Relaxed structures: Pm-3m Ca3SnO(110) on F-43m GaAs(110)

2 cells of Ca3SnO(110) on 3 of GaAs(110), with [1-10] along [1-1-2]; the film is strained by +1.8% and +1.8% in the plane and −0.6% along its normal. The learned potential PET-MAD placed the film on the substrate, for up to three pairs of terminations. DFT then relaxed up to 6 Å on each side of the interface, with the rest of the substrate held and the rest of the film rigid, and the same atoms of each slab alone.

The interface (36 As, 42 Ca, 36 Ga, 14 O and 14 Sn atoms), relaxed in r2SCAN+rVV10:
142
Lattice="3.9949 5.6497 0 -7.9899 5.6497 0 0 0 60.48" pbc="T T F"
As -0.008 1.229 6.868
As -4.003 6.878 6.868
As -0.008 6.878 6.868
Ga -2.005 2.421 7.537
Ga -6 8.071 7.537
Ga -2.005 8.071 7.537
Ga -0.001 0.015 9.021
Ga -3.996 5.665 9.021
Ga -0.001 5.665 9.021
As -5.995 4.246 9.121
As -2 4.246 9.121
As 1.995 4.246 9.121
As -0.001 1.387 11.087
Ga -1.998 2.811 11.118
As -3.996 7.037 11.087
As -0.001 7.037 11.087
Ga -5.993 8.46 11.118
Ga -1.998 8.46 11.118
Ga 0 0 13.1
As -5.992 4.237 13.1
As -1.998 4.237 13.1
As 1.998 4.237 13.1
Ga -3.995 5.65 13.1
Ga 0 5.65 13.1
As 0 1.412 15.098
Ga -1.998 2.825 15.098
Ga 1.998 2.825 15.098
As -3.995 7.062 15.098
As 0 7.062 15.098
Ga -1.998 8.475 15.098
Ga 0 0 17.095
As -5.992 4.237 17.095
As -1.998 4.237 17.095
As 1.998 4.237 17.095
Ga -3.995 5.65 17.095
Ga 0 5.65 17.095
As 0 1.412 19.093
Ga -1.998 2.825 19.093
Ga 1.998 2.825 19.093
As -3.995 7.062 19.093
As 0 7.062 19.093
Ga -1.998 8.475 19.093
Ga 0 0 21.09
As -5.992 4.237 21.09
As -1.998 4.237 21.09
As 1.998 4.237 21.09
Ga -3.995 5.65 21.09
Ga 0 5.65 21.09
As 0 1.412 23.088
Ga -1.998 2.825 23.088
Ga 1.998 2.825 23.088
As -3.995 7.062 23.088
As 0 7.062 23.088
Ga -1.998 8.475 23.088
Ga -4.01 5.628 25.044
Ga -0.019 0.019 25.083
As -2.009 4.237 25.068
As 2.003 4.228 25.12
Ga 0.009 5.641 25.123
As -2.02 9.872 25.075
Ga -2.05 2.813 27.046
As -4.052 7.108 27.047
Ga -1.951 8.418 27.031
As -0.031 1.43 27.053
Ga 1.918 2.907 27.208
As 0.015 6.963 27.208
Ga -4.1 5.107 28.375
As -2.042 4.213 29.104
As -2.094 9.778 29.067
Ga 0.08 0.194 29.193
As 2.154 4.271 29.295
Ga 0.038 5.748 29.484
Ca -2.811 7.25 30.181
Ca -0.026 2.773 30.538
Ca -3.043 3.211 31.844
Ca -6.593 5.643 31.873
Sn -5.109 8.725 31.885
Sn -0.772 5.974 32.133
O -1.069 2.022 32.275
O -4.779 4.541 32.408
Ca 2.151 6.039 33.534
Ca -3.778 5.956 33.726
Ca 0.057 3.159 33.796
Ca -1.74 8.793 33.779
Sn -6.808 6.042 35.386
O -2.82 7.457 35.415
Ca -4.831 8.905 35.433
Sn -2.814 3.238 35.493
O 1.186 4.625 35.46
Ca -0.761 6.038 35.484
Ca 0.193 3.236 37.11
Ca -3.802 6.061 37.11
Ca 2.19 6.061 37.11
Ca -1.805 8.886 37.11
O -0.806 1.824 38.8
Ca -2.803 3.236 38.8
O -4.801 4.649 38.8
Ca -6.798 6.061 38.8
Sn -0.806 6.061 38.8
Sn -4.801 8.886 38.8
Ca 0.193 3.236 40.489
Ca -3.802 6.061 40.489
Ca 2.19 6.061 40.489
Ca -1.805 8.886 40.489
Sn -2.803 3.236 42.178
O 1.192 4.649 42.178
Sn -6.798 6.061 42.178
Ca -0.806 6.061 42.178
O -2.803 7.473 42.178
Ca -4.801 8.886 42.178
Ca 0.193 3.236 43.867
Ca -3.802 6.061 43.867
Ca 2.19 6.061 43.867
Ca -1.805 8.886 43.867
O -0.806 1.824 45.557
Ca -2.803 3.236 45.557
O -4.801 4.649 45.557
Ca -6.798 6.061 45.557
Sn -0.806 6.061 45.557
Sn -4.801 8.886 45.557
Ca 0.193 3.236 47.246
Ca -3.802 6.061 47.246
Ca 2.19 6.061 47.246
Ca -1.805 8.886 47.246
Sn -2.829 3.205 48.901
O 1.19 4.648 48.891
Sn -6.824 6.03 48.901
Ca -0.784 6.095 48.921
O -2.805 7.473 48.891
Ca -4.779 8.92 48.921
Ca 0.145 3.172 50.458
Ca -3.85 5.997 50.458
Ca 2.134 5.982 50.842
Ca -1.861 8.807 50.842
O -0.689 2.001 52.271
Ca -2.841 3.187 52.285
O -4.684 4.826 52.271
Ca -6.836 6.012 52.285
Sn -0.858 5.995 52.254
Sn -4.853 8.819 52.254
Ca 0.376 3.505 53.621
Ca -3.619 6.33 53.621

The strained slab of Pm-3m Ca3SnO(110) alone (42 Ca, 14 O and 14 Sn atoms), relaxed in r2SCAN+rVV10:
70
Lattice="3.9949 5.6497 0 -7.9899 5.6497 0 0 0 36" pbc="T T F"
Ca 0.341 3.48 6.562
Ca -3.654 6.305 6.563
O -0.715 1.986 7.919
Ca -2.871 3.171 7.916
O -4.71 4.812 7.919
Ca -6.867 5.995 7.915
Sn -0.887 5.98 7.915
Sn -4.882 8.805 7.915
Ca 2.106 5.974 9.34
Ca -1.89 8.797 9.339
Ca 0.108 3.146 9.716
Ca -3.889 5.971 9.716
Sn -2.873 3.17 11.246
Sn -6.868 5.994 11.247
O 1.149 4.619 11.274
Ca -0.827 6.062 11.26
O -2.846 7.444 11.274
Ca -4.821 8.888 11.26
Ca 0.154 3.211 12.933
Ca -3.841 6.035 12.933
Ca 2.151 6.035 12.933
Ca -1.844 8.86 12.933
O -0.845 1.798 14.622
Ca -2.842 3.211 14.622
O -4.84 4.623 14.622
Ca -6.837 6.035 14.622
Sn -0.845 6.035 14.622
Sn -4.84 8.86 14.622
Ca 0.154 3.211 16.311
Ca -3.841 6.035 16.311
Ca 2.151 6.035 16.311
Ca -1.844 8.86 16.311
Sn -2.842 3.211 18.001
O 1.153 4.623 18.001
Sn -6.837 6.035 18.001
Ca -0.845 6.035 18.001
O -2.842 7.448 18.001
Ca -4.84 8.86 18.001
Ca 0.154 3.211 19.69
Ca -3.841 6.035 19.69
Ca 2.151 6.035 19.69
Ca -1.844 8.86 19.69
O -0.845 1.798 21.379
Ca -2.842 3.211 21.379
O -4.84 4.623 21.379
Ca -6.837 6.035 21.379
Sn -0.845 6.035 21.379
Sn -4.84 8.86 21.379
Ca 0.154 3.211 23.069
Ca -3.841 6.035 23.069
Ca 2.151 6.035 23.069
Ca -1.844 8.86 23.069
Sn -2.868 3.179 24.723
O 1.151 4.623 24.713
Sn -6.863 6.004 24.723
Ca -0.823 6.07 24.744
O -2.844 7.448 24.713
Ca -4.818 8.895 24.744
Ca 0.106 3.146 26.28
Ca -3.889 5.971 26.28
Ca 2.095 5.956 26.665
Ca -1.9 8.781 26.665
O -0.728 1.975 28.094
Ca -2.88 3.161 28.108
O -4.723 4.8 28.094
Ca -6.875 5.986 28.108
Sn -0.897 5.969 28.076
Sn -4.892 8.794 28.076
Ca 0.337 3.479 29.443
Ca -3.658 6.304 29.443
